Relaxed surfaces of Na2MoO4 (Fd-3m)

Miller indices refer to the conventional cell with roughly a = 9.0 Å. A slab's termination, or an adsorbate's site, needn't be the most stable one. Unless it was free, the lattice is the bulk crystal's, which may come from another functional.

A (100) slab (6 Mo, 12 Na and 24 O atoms), relaxed in r2SCAN+rVV10+U:
42
Lattice="6.3776 0 0 0 6.3776 0 0 0 28.3489" pbc="T T F"
Na 1.594 0.919 7.45
O 3.4 6.2 7.457
O 6.167 6.2 7.457
Mo 4.783 6.296 8.509
O 4.783 1.484 9.406
O 4.783 4.865 9.597
O 1.594 1.493 9.681
Na 0.034 3.247 9.705
Na 3.155 3.247 9.705
O 1.594 4.984 9.85
Mo 1.594 0.084 10.793
O 0.144 0.106 11.813
O 3.045 0.106 11.813
Na 4.783 1.666 11.862
Na 4.783 4.857 11.923
O 0.149 3.248 12.037
O 3.04 3.248 12.037
Mo 1.594 3.264 13.064
O 1.594 1.827 14.101
O 1.594 4.725 14.069
Na 0 0.094 14.174
Na 3.189 0.094 14.174
O 4.783 1.827 14.248
O 4.783 4.725 14.28
Mo 4.783 3.264 15.284
O 3.338 3.248 16.311
O 6.229 3.248 16.311
Na 1.594 4.857 16.426
O 3.333 0.106 16.536
O 6.234 0.106 16.536
Na 1.594 1.666 16.487
Mo 4.783 0.084 17.556
O 4.783 4.984 18.499
Na 3.223 3.247 18.644
Na 6.343 3.247 18.644
O 4.783 1.493 18.668
O 1.594 4.865 18.752
O 1.594 1.484 18.943
Mo 1.594 6.296 19.84
Na 4.783 0.919 20.899
O 0.211 6.2 20.892
O 2.978 6.2 20.892

A (310) slab (16 Mo, 32 Na and 64 O atoms), relaxed in r2SCAN+rVV10+U:
112
Lattice="9.0193 0 0 0 14.2607 0 0 0 27.3923" pbc="T T F"
O 4.349 2.447 7.368
O 0.086 9.344 7.49
Na 0.061 4.315 7.994
O 2.035 11.317 8.049
O 2.268 4.241 8.095
Na 2.846 13.326 8.574
Mo 3.332 2.913 8.656
O 8.615 6.35 8.701
Na 1.839 6.502 8.658
Mo 1.107 9.987 8.706
O 4.987 13.625 8.791
O 2.329 1.491 9.172
O 2.223 8.643 9.266
O 6.941 1.285 9.526
O 6.636 8.33 9.452
Na 4.44 8.874 9.46
Na 0.12 1.485 9.66
O 4.373 3.535 9.987
Mo 7.69 7.05 10.037
O 0.069 10.633 10.037
Na 6.79 10.671 9.996
Mo 5.881 14.253 10.13
Na 6.682 3.444 10.178
O 0.037 3.674 10.223
O 4.481 10.878 10.382
O 6.686 5.734 10.709
O 6.884 12.922 10.78
O 2.077 5.616 10.871
Na 4.395 5.676 10.917
O 2.405 12.776 10.887
Na 0.127 12.732 11.01
O 8.799 7.678 11.278
O 4.757 0.624 11.38
Na 2.385 0.714 11.495
Mo 1.079 4.307 11.525
Na 2.202 7.916 11.487
O 4.578 7.894 11.631
Mo 3.398 11.488 11.614
O 8.978 0.746 11.781
O 2.115 3.005 12.134
Na 4.513 2.815 12.232
Na 8.987 9.933 12.216
O 2.354 10.173 12.2
O 6.655 9.825 12.258
O 6.883 2.693 12.365
O 0.074 4.918 12.847
Mo 5.625 8.548 12.913
O 4.388 12.127 12.945
Mo 7.907 1.41 13.033
Na 6.732 4.981 12.98
Na 6.758 12.084 12.973
O 4.395 5.012 13.08
O 0.106 12.145 13.204
O 6.637 7.254 13.594
Na 4.512 0.018 13.736
O 6.887 0.125 13.702
O 2.378 7.005 13.691
Na 0.003 7.112 13.656
O 2.127 14.137 13.798
O 4.616 9.246 14.188
O 8.905 2.118 14.312
Na 2.222 2.149 14.412
Mo 3.397 5.721 14.359
Na 2.249 9.307 14.419
O 8.897 9.264 14.448
O 4.584 2.213 14.546
Mo 1.115 12.843 14.479
O 2.373 4.437 15.027
O 2.146 11.566 15.135
Na 0.003 4.315 15.16
O 6.864 11.218 15.193
Na 4.478 11.458 15.177
O 6.624 4.125 15.258
O 4.468 6.384 15.611
Mo 7.907 9.903 15.778
O 0.068 13.497 15.762
Mo 5.589 2.824 15.867
Na 6.894 6.416 15.898
Na 6.711 13.475 15.906
O 0.248 6.507 16.012
O 4.29 13.713 16.115
Na 4.637 8.659 16.383
O 6.586 1.514 16.521
Na 8.905 1.454 16.475
O 6.915 8.615 16.505
O 2.374 8.469 16.612
O 2.177 1.396 16.683
O 8.991 10.513 17.01
O 4.546 3.456 17.17
Na 2.173 3.686 17.215
Mo 1.371 7.138 17.262
Mo 3.181 0.08 17.356
O 8.883 3.595 17.405
Na 2.28 10.72 17.397
O 4.578 10.758 17.355
Na 4.63 5.646 17.732
O 2.431 5.846 17.866
Na 8.95 12.517 17.932
O 2.126 13.062 17.94
O 6.733 12.748 18.126
O 6.839 5.639 18.22
O 0.478 7.766 18.601
Na 6.349 0.629 18.735
O 4.105 0.781 18.691
Mo 7.842 4.217 18.736
Mo 5.616 11.404 18.686
Na 7.356 8.065 18.818
O 6.778 2.889 19.297
O 6.545 10.074 19.343
Na 4.571 2.815 19.399
O 4.595 12.047 19.902
O 8.859 4.684 20.024

A (531) slab (14 Mo, 28 Na and 56 O atoms), relaxed in r2SCAN+rVV10+U with the first 53 atoms held:
98
Lattice="11.0463 0 0 -1.841 10.8918 0 0 0 28.9876" pbc="T T F"
O 8.2 5.968 11.703
O 2.677 6.226 11.843
O 3.513 0.594 11.878
O 9.205 0.537 11.984
Mo 1.841 7.78 12.016
Na 1.841 4.046 12.207
Mo 1.841 0.311 12.398
O 5.523 7.555 12.43
O 0.169 7.497 12.536
O 1.005 1.865 12.571
O 6.528 2.123 12.711
Na 5.523 0 12.969
Na -0.921 5.446 12.969
Na 4.603 5.446 12.969
O 2.677 8.769 13.228
O 9.036 3.395 13.403
O 8.2 9.026 13.368
O 3.682 3.337 13.508
Mo 7.364 10.581 13.541
Na 7.364 6.846 13.732
Mo 7.364 3.112 13.922
O 0 10.355 13.955
O 6.528 4.666 14.095
O 5.692 10.298 14.06
O 1.005 4.924 14.235
Na 0 2.801 14.494
Na -0.921 8.247 14.494
Na 4.603 8.247 14.494
O 10.041 0.678 14.752
O 4.518 0.935 14.892
O 3.513 6.195 14.927
O 9.205 6.138 15.033
Mo 3.682 2.49 15.065
Na 1.841 9.647 15.256
Mo 1.841 5.913 15.447
O 7.364 2.264 15.479
O 2.01 2.207 15.585
O 1.005 7.467 15.62
O 6.528 7.724 15.76
Na 0.921 0.156 16.018
Na 6.444 0.156 16.018
Na 5.523 5.601 16.018
O 4.518 3.479 16.277
O 10.041 3.736 16.417
O 9.036 8.996 16.452
Mo 9.205 5.29 16.59
O 3.682 8.939 16.557
Na 9.205 1.556 16.781
O 1.841 5.065 17.004
Mo 7.364 8.713 16.971
O 7.534 5.008 17.109
O 6.528 10.268 17.144
O 1.005 10.525 17.284
O 1.874 3.012 7.498
O 2.951 0.733 8.865
Mo 1.969 2.234 9.014
O 7.442 5.702 8.973
Na 0.217 9.618 9.217
O 0.328 1.783 9.566
O 4.73 7.553 9.695
Na 3.832 5.477 9.817
Na 2.756 10.525 9.983
Na 8.349 10.776 10.062
O 2.733 3.382 10.186
O 8.23 3.348 10.362
O 1.768 8.573 10.434
O 7.212 8.824 10.368
Mo 7.38 4.916 10.49
Na 7.442 1.312 10.87
O 5.657 4.622 10.926
Mo 5.554 8.484 10.9
O 4.702 10.084 10.999
O -0.808 10.169 11.179
Na 10.092 2.541 11.387
Na 9.083 8.087 11.484
Na 4.538 2.721 11.559
Na 6.593 2.915 17.631
O -1.013 6.326 17.731
Na 0.049 8.413 17.653
Na 0.876 3.141 17.791
O 5.402 0.986 18.021
O 4.575 6.428 17.996
Mo 3.659 7.986 18.094
Na 3.618 4.352 18.2
Mo 3.684 0.703 18.483
O 7.414 7.974 18.533
O 2.835 2.275 18.574
O 2.004 7.588 18.583
O 8.4 1.983 18.758
Na 7.251 0.049 19.216
Na 0.572 5.842 19.239
Na 6.671 6.07 19.214
O 4.413 8.935 19.321
O -0.472 3.851 19.477
Mo 8.993 3.163 20.007
O 1.794 10.835 20.007
O 7.735 4.395 20.124
O 9.154 2.337 21.495
